Relaxed structures: Pnma BaBr2(001) on R-3c Al2O3(0001)

1 cell of BaBr2(001) on 2 of Al2O3(0001), with [010] along [1-210]; the film is strained by −0.2% and −3.9% in the plane and +2.1% along its normal. The learned potential PET-MAD placed the film on the substrate, for up to three pairs of terminations. DFT then relaxed up to 6 Å on each side of the interface, with the rest of the substrate held and the rest of the film rigid, and the same atoms of each slab alone.

The interface (32 Al, 8 Ba, 16 Br and 48 O atoms), relaxed in r2SCAN+rVV10:
104
Lattice="4.7491 0 0 0 8.2256 0 0 0 50.4" pbc="T T F"
Al 0.001 2.742 7.14
Al 2.375 6.855 7.14
O 3.249 0.062 7.333
O 0.804 1.268 7.333
O 3.071 2.781 7.332
O 0.875 4.175 7.333
O 3.178 5.381 7.333
O 0.697 6.894 7.332
Al 2.375 1.37 8.216
Al 0 5.483 8.216
Al 0 0 8.479
Al 2.375 4.112 8.479
O 1.637 0.089 9.48
O 3.853 1.371 9.481
O 1.634 2.649 9.479
O 4.012 4.202 9.48
O 1.478 5.484 9.481
O 4.009 6.762 9.479
Al 0 2.741 10.354
Al 2.375 6.854 10.354
Al 2.374 1.371 10.811
Al 0 5.484 10.811
O 0.727 1.482 11.657
O 3.295 2.742 11.657
O 0.727 4.001 11.657
O 3.102 5.595 11.657
O 0.92 6.855 11.657
O 3.102 8.114 11.657
Al 0 0 12.495
Al 2.375 4.113 12.495
Al 0 2.742 12.977
Al 2.375 6.855 12.977
O 1.454 0 13.816
O 4.022 1.26 13.816
O 1.647 2.853 13.816
O 3.829 4.113 13.816
O 1.647 5.372 13.816
O 4.022 6.966 13.816
Al 2.375 1.371 14.654
Al 0 5.484 14.654
Al 0 0 15.136
Al 2.375 4.113 15.136
O 3.102 0.111 15.974
O 0.92 1.371 15.974
O 3.102 2.631 15.974
O 0.727 4.224 15.974
O 3.295 5.484 15.974
O 0.727 6.743 15.974
Al 0 2.742 16.812
Al 2.375 6.855 16.812
Al 2.375 1.371 17.295
Al 0 5.484 17.295
O 4.022 1.482 18.133
O 1.454 2.742 18.133
O 4.022 4.001 18.133
O 1.647 5.595 18.133
O 3.829 6.855 18.133
O 1.647 8.114 18.133
Al 2.374 4.119 18.953
Al 0 8.22 18.988
Al 0 2.735 19.443
Al 2.375 6.86 19.45
O 3.283 0.019 20.329
O 3.105 2.81 20.3
O 0.901 4.097 20.287
O 3.112 5.387 20.261
O 0.736 6.97 20.313
O 0.744 1.272 20.354
Al 2.395 1.357 21.286
Al 4.732 5.503 21.27
Al 2.36 4.105 21.514
Al 0.023 0.002 21.62
O 3.91 4.25 22.36
O 1.469 5.383 22.388
O 1.704 2.669 22.482
O 4.035 6.83 22.452
O 1.622 0.049 22.559
O 3.926 1.355 22.558
Al 0.021 2.862 22.771
Al 2.381 6.726 22.871
Ba 2.394 1.315 24.889
Br 0.035 3.416 25.169
Br 2.401 6.319 25.336
Br 0.019 0.418 27.031
Ba 0.025 5.549 27.626
Br 2.4 3.228 28.127
Br 2.397 7.331 29.658
Ba 0.024 1.405 30.145
Br 0.021 4.645 30.655
Br 2.399 2.314 32.111
Ba 2.396 5.556 32.616
Br 0.023 7.855 33.103
Br 0.025 3.746 34.726
Ba 2.397 1.448 35.215
Br 2.401 6.432 35.718
Br 0.023 0.536 37.174
Ba 0.025 5.522 37.682
Br 2.399 3.222 38.167
Br 2.391 7.325 39.766
Ba 0.012 1.374 40.412
Br 0.027 4.56 40.708
Br 2.39 2.3 42.479
Ba 2.399 5.558 42.508
Br 0.027 7.495 43.252

The strained slab of Pnma BaBr2(001) alone (8 Ba and 16 Br atoms), relaxed in r2SCAN+rVV10:
24
Lattice="4.7491 0 0 0 8.2256 0 0 0 32" pbc="T T F"
Br 0.009 3.332 6.658
Ba 2.384 1.389 7.402
Br 2.391 6.358 7.436
Br 0.011 0.395 9.205
Ba 0.016 5.428 9.496
Br 2.39 3.151 10.135
Br 2.396 7.275 11.748
Ba 0.024 1.349 12.235
Br 0.021 4.589 12.745
Br 2.399 2.259 14.201
Ba 2.396 5.5 14.706
Br 0.022 7.799 15.193
Br 0.025 3.691 16.816
Ba 2.397 1.392 17.305
Br 2.4 6.377 17.808
Br 0.022 0.481 19.264
Ba 0.025 5.466 19.772
Br 2.399 3.167 20.257
Br 2.391 7.269 21.856
Ba 0.012 1.318 22.502
Br 0.027 4.504 22.798
Br 2.39 2.244 24.569
Ba 2.399 5.502 24.598
Br 0.027 7.44 25.342
